Relaxed structures: R-3m NaErS2(10-14) on Fm-3m SnTe(100)

5 cells of NaErS2(10-14) on 8 of SnTe(100), with [3-2-1-1] along [011]; the film is strained by +2.4% and +0.8% in the plane and −0.4% along its normal. The learned potential PET-MAD placed the film on the substrate, for up to three pairs of terminations. DFT then relaxed up to 6 Å on each side of the interface, with the rest of the substrate held and the rest of the film rigid, and the same atoms of each slab alone.

The interface (35 Er, 35 Na, 70 S, 56 Sn and 56 Te atoms), relaxed in r2SCAN+rVV10:
252
Lattice="8.9622 0 0 0 17.9243 0 0 0 53.76" pbc="T T F"
Te 2.231 2.232 7.323
Te 6.712 2.232 7.323
Te 2.231 6.713 7.323
Te 6.712 6.713 7.323
Te 2.231 11.195 7.323
Te 6.712 11.195 7.323
Te 2.231 15.676 7.323
Te 6.712 15.676 7.323
Sn 0 0.02 7.427
Sn 4.481 0.02 7.427
Sn 0 4.501 7.427
Sn 4.481 4.501 7.427
Sn 0 8.982 7.427
Sn 4.481 8.982 7.427
Sn 0 13.463 7.427
Sn 4.481 13.463 7.427
Sn 2.232 2.244 10.345
Sn 6.713 2.244 10.345
Sn 2.232 6.725 10.345
Sn 6.713 6.725 10.345
Sn 2.232 11.206 10.345
Sn 6.713 11.206 10.345
Sn 2.232 15.687 10.345
Sn 6.713 15.687 10.345
Te 4.465 4.472 10.411
Te 8.946 4.472 10.411
Te 4.465 8.953 10.411
Te 8.946 8.953 10.411
Te 4.465 13.434 10.411
Te 8.946 13.434 10.411
Te 4.465 17.916 10.411
Te 8.946 17.916 10.411
Sn 0 0 13.644
Sn 4.481 0 13.644
Te 2.24 2.24 13.644
Te 6.722 2.24 13.644
Sn 0 4.481 13.644
Sn 4.481 4.481 13.644
Te 2.24 6.722 13.644
Te 6.722 6.722 13.644
Sn 0 8.962 13.644
Sn 4.481 8.962 13.644
Te 2.24 11.203 13.644
Te 6.722 11.203 13.644
Sn 0 13.443 13.644
Sn 4.481 13.443 13.644
Te 2.24 15.684 13.644
Te 6.722 15.684 13.644
Te 0 0 16.813
Te 4.481 0 16.813
Sn 2.24 2.24 16.813
Sn 6.722 2.24 16.813
Te 0 4.481 16.813
Te 4.481 4.481 16.813
Sn 2.24 6.722 16.813
Sn 6.722 6.722 16.813
Te 0 8.962 16.813
Te 4.481 8.962 16.813
Sn 2.24 11.203 16.813
Sn 6.722 11.203 16.813
Te 0 13.443 16.813
Te 4.481 13.443 16.813
Sn 2.24 15.684 16.813
Sn 6.722 15.684 16.813
Sn 0 0 19.982
Sn 4.481 0 19.982
Te 2.24 2.24 19.982
Te 6.722 2.24 19.982
Sn 0 4.481 19.982
Sn 4.481 4.481 19.982
Te 2.24 6.722 19.982
Te 6.722 6.722 19.982
Sn 0 8.962 19.982
Sn 4.481 8.962 19.982
Te 2.24 11.203 19.982
Te 6.722 11.203 19.982
Sn 0 13.443 19.982
Sn 4.481 13.443 19.982
Te 2.24 15.684 19.982
Te 6.722 15.684 19.982
Te 4.501 0.011 23.12
Te 0.027 0.015 23.229
Sn 2.291 2.222 23.247
Sn 6.697 2.204 23.22
Te 4.502 4.491 23.188
Sn 6.685 6.729 23.206
Te 4.502 8.972 23.177
Te 0.022 4.488 23.279
Sn 2.225 6.739 23.257
Te 0.011 8.96 23.259
Sn 2.237 11.204 23.271
Sn 6.715 11.172 23.257
Te 4.495 13.458 23.271
Sn 6.669 15.7 23.263
Sn 2.267 15.75 23.266
Te 0.018 13.455 23.375
Te 6.751 2.233 26.207
Sn 8.844 4.447 26.225
Sn 4.445 4.457 26.174
Sn 4.378 8.95 26.233
Te 2.269 11.206 26.245
Sn 8.869 17.873 26.206
Te 2.33 2.28 26.308
Te 2.266 6.729 26.256
Te 6.685 6.705 26.262
Sn 8.893 8.844 26.286
Te 6.734 11.137 26.328
Sn 8.8 13.368 26.31
Sn 4.332 13.451 26.267
Te 6.735 15.683 26.265
Te 2.254 15.772 26.301
Sn 4.444 0.029 26.474
S 4.469 0.168 29.202
Na 7.316 1.089 29.506
S 6.235 3.788 29.459
S 8.105 7.431 29.501
Na 1.901 8.184 29.524
S 4.76 8.994 29.522
S 0.861 10.93 29.52
Na 3.665 11.741 29.543
Na 5.54 15.312 29.51
S 1.172 1.755 29.645
Er 3.719 2.818 29.567
Na 0.12 4.648 29.612
S 3.008 5.403 29.603
Er 5.644 6.37 29.58
Er 7.356 10.014 29.596
S 2.737 14.448 29.579
S 8.401 16.141 29.616
Er 1.964 17.008 29.606
S 6.59 12.654 29.65
Er 0.245 13.498 29.736
S 3.677 2.8 32.205
S 5.473 6.434 32.227
S 7.215 10.018 32.241
S 1.908 17.157 32.242
Na 4.704 0.074 32.299
Er 1.103 1.858 32.3
Na 6.486 3.676 32.286
Er 2.911 5.457 32.297
Na 8.287 7.285 32.305
Er 4.674 9.047 32.288
Na 1.088 10.815 32.321
Er 6.454 12.639 32.312
S 0.075 13.588 32.329
Na 2.916 14.41 32.347
Er 8.273 16.221 32.315
S 7.497 0.909 32.387
S 0.352 4.493 32.399
S 2.135 8.07 32.392
S 3.908 11.659 32.399
S 5.717 15.282 32.395
S 1.075 1.862 35.012
S 2.868 5.447 35.012
S 4.66 9.032 35.012
S 6.453 12.617 35.012
S 8.245 16.202 35.012
Er 7.457 0.948 35.092
Na 3.871 2.743 35.091
Er 0.287 4.533 35.092
Na 5.663 6.328 35.091
Er 2.08 8.118 35.092
Na 7.455 9.912 35.091
Er 3.872 11.703 35.092
Na 0.286 13.497 35.091
Er 5.664 15.288 35.092
Na 2.078 17.082 35.091
S 4.873 0.039 35.173
S 6.665 3.624 35.173
S 8.458 7.209 35.173
S 1.288 10.794 35.173
S 3.081 14.379 35.173
S 7.405 0.938 37.79
S 0.236 4.523 37.79
S 2.028 8.107 37.79
S 3.821 11.692 37.79
S 5.613 15.277 37.79
Er 4.825 0.024 37.87
Na 1.238 1.818 37.87
Er 6.617 3.609 37.87
Na 3.031 5.403 37.87
Er 8.41 7.194 37.87
Na 4.823 8.988 37.87
Er 1.24 10.778 37.87
Na 6.616 12.573 37.87
Er 3.032 14.363 37.87
Na 8.408 16.158 37.87
S 4.033 2.7 37.951
S 5.826 6.285 37.951
S 7.618 9.87 37.951
S 0.448 13.454 37.951
S 2.241 17.039 37.951
S 4.773 0.013 40.569
Na 7.568 0.894 40.648
Er 3.985 2.684 40.649
S 6.566 3.598 40.569
Na 0.399 4.479 40.648
Er 5.777 6.269 40.649
S 8.358 7.183 40.569
Na 2.191 8.064 40.648
Er 7.57 9.854 40.649
S 1.188 10.768 40.569
Na 3.984 11.648 40.648
Er 0.4 13.439 40.649
S 2.981 14.353 40.569
Na 5.776 15.233 40.648
Er 2.193 17.024 40.649
S 1.401 1.775 40.73
S 3.194 5.36 40.73
S 4.986 8.945 40.73
S 6.778 12.53 40.73
S 8.571 16.115 40.73
S 3.929 2.726 43.39
S 5.721 6.31 43.39
S 7.514 9.895 43.39
S 0.344 13.48 43.39
S 2.136 17.065 43.39
S 7.716 0.832 43.479
Er 1.362 1.77 43.481
Na 6.702 3.575 43.482
S 0.546 4.417 43.479
Er 3.154 5.354 43.481
Na 8.494 7.16 43.482
S 2.338 8.002 43.479
Er 4.947 8.939 43.481
Na 1.325 10.744 43.482
S 4.131 11.587 43.479
Er 6.739 12.524 43.481
Na 3.117 14.329 43.482
S 5.923 15.172 43.479
Er 8.531 16.109 43.481
Na 4.909 17.914 43.482
Er 7.556 0.913 46.114
Er 0.387 4.498 46.114
Er 2.179 8.083 46.114
Er 3.972 11.668 46.114
Er 5.764 15.252 46.114
S 1.206 1.844 46.208
S 2.999 5.429 46.208
S 4.791 9.014 46.208
S 6.584 12.599 46.208
S 8.376 16.184 46.208
Na 4.09 2.647 46.272
Na 5.883 6.232 46.272
Na 7.675 9.816 46.272
Na 0.505 13.401 46.272
Na 2.298 16.986 46.272
S 6.877 3.491 46.388
S 8.67 7.076 46.388
S 1.5 10.661 46.388
S 3.292 14.246 46.388
S 5.085 17.831 46.388

The strained slab of R-3m NaErS2(10-14) alone (35 Er, 35 Na and 70 S atoms), relaxed in r2SCAN+rVV10:
140
Lattice="8.9622 0 0 0 17.9243 0 0 0 30.24" pbc="T T F"
S 4.466 0.196 6.668
S 6.259 3.781 6.668
S 8.051 7.366 6.668
S 0.882 10.951 6.668
S 2.674 14.536 6.668
Na 7.275 1.032 6.753
S 1.222 1.818 6.846
Na 0.104 4.618 6.753
S 3.014 5.403 6.846
Na 1.897 8.202 6.753
S 4.807 8.988 6.846
Na 3.688 11.787 6.752
S 6.599 12.573 6.846
Na 5.482 15.372 6.753
S 8.392 16.158 6.846
Er 3.81 2.765 6.955
Er 5.602 6.35 6.955
Er 7.395 9.935 6.955
Er 0.225 13.519 6.955
Er 2.018 17.104 6.955
Na 4.695 0.086 9.53
Er 1.07 1.893 9.543
S 3.657 2.841 9.542
Na 6.487 3.671 9.529
Er 2.862 5.478 9.543
S 5.449 6.426 9.542
Na 8.28 7.256 9.53
Er 4.655 9.063 9.543
S 7.242 10.011 9.542
Na 1.111 10.84 9.53
Er 6.447 12.648 9.543
S 0.072 13.596 9.542
Na 2.903 14.426 9.53
Er 8.239 16.233 9.543
S 1.865 17.18 9.542
S 7.491 0.925 9.636
S 0.321 4.51 9.636
S 2.114 8.095 9.636
S 3.906 11.68 9.636
S 5.698 15.265 9.636
Er 7.425 0.968 12.341
S 1.044 1.882 12.261
Na 3.839 2.763 12.34
Er 0.256 4.553 12.341
S 2.837 5.467 12.261
Na 5.632 6.348 12.34
Er 2.048 8.138 12.341
S 4.629 9.052 12.261
Na 7.424 9.932 12.34
Er 3.841 11.723 12.341
S 6.421 12.637 12.261
Na 0.254 13.517 12.34
Er 5.633 15.308 12.341
S 8.214 16.221 12.261
Na 2.047 17.102 12.34
S 4.842 0.059 12.422
S 6.634 3.644 12.422
S 8.427 7.229 12.422
S 1.257 10.814 12.422
S 3.049 14.399 12.422
S 7.374 0.958 15.039
S 0.204 4.543 15.039
S 1.997 8.127 15.039
S 3.789 11.712 15.039
S 5.582 15.297 15.039
Er 4.793 0.044 15.119
Na 1.207 1.838 15.119
Er 6.586 3.629 15.119
Na 2.999 5.423 15.119
Er 8.378 7.213 15.119
Na 4.792 9.008 15.119
Er 1.208 10.798 15.119
Na 6.584 12.593 15.119
Er 3.001 14.383 15.119
Na 8.377 16.178 15.119
S 4.002 2.72 15.2
S 5.794 6.304 15.2
S 7.587 9.889 15.2
S 0.417 13.474 15.2
S 2.209 17.059 15.2
S 4.742 0.033 17.818
S 6.534 3.618 17.818
S 8.327 7.203 17.818
S 1.157 10.788 17.818
S 2.949 14.373 17.818
Na 7.537 0.914 17.897
Er 3.954 2.704 17.898
Na 0.367 4.499 17.897
Er 5.746 6.289 17.898
Na 2.16 8.084 17.897
Er 7.538 9.874 17.898
Na 3.952 11.668 17.897
Er 0.369 13.459 17.898
Na 5.745 15.253 17.897
Er 2.161 17.044 17.898
S 1.37 1.795 17.979
S 3.162 5.38 17.979
S 4.955 8.965 17.979
S 6.747 12.55 17.979
S 8.54 16.135 17.979
S 3.897 2.745 20.639
S 5.69 6.33 20.639
S 7.482 9.915 20.639
S 0.313 13.5 20.639
S 2.105 17.085 20.639
Na 4.878 0.01 20.731
S 7.684 0.852 20.728
Er 1.33 1.79 20.73
Na 6.67 3.595 20.731
S 0.515 4.437 20.728
Er 3.123 5.374 20.73
Na 8.463 7.179 20.731
S 2.307 8.022 20.728
Er 4.915 8.959 20.73
Na 1.293 10.764 20.731
S 4.1 11.607 20.728
Er 6.708 12.544 20.73
Na 3.086 14.349 20.731
S 5.892 15.192 20.728
Er 8.5 16.129 20.73
Er 7.525 0.933 23.363
Er 0.355 4.518 23.363
Er 2.148 8.103 23.363
Er 3.94 11.688 23.363
Er 5.733 15.272 23.363
S 1.175 1.864 23.456
Na 4.059 2.667 23.521
S 2.967 5.449 23.456
Na 5.851 6.252 23.521
S 4.76 9.034 23.456
Na 7.643 9.836 23.521
S 6.552 12.619 23.456
Na 0.474 13.421 23.521
S 8.345 16.204 23.456
Na 2.266 17.006 23.521
S 6.846 3.511 23.636
S 8.638 7.096 23.636
S 1.469 10.681 23.636
S 3.261 14.266 23.636
S 5.053 17.85 23.636
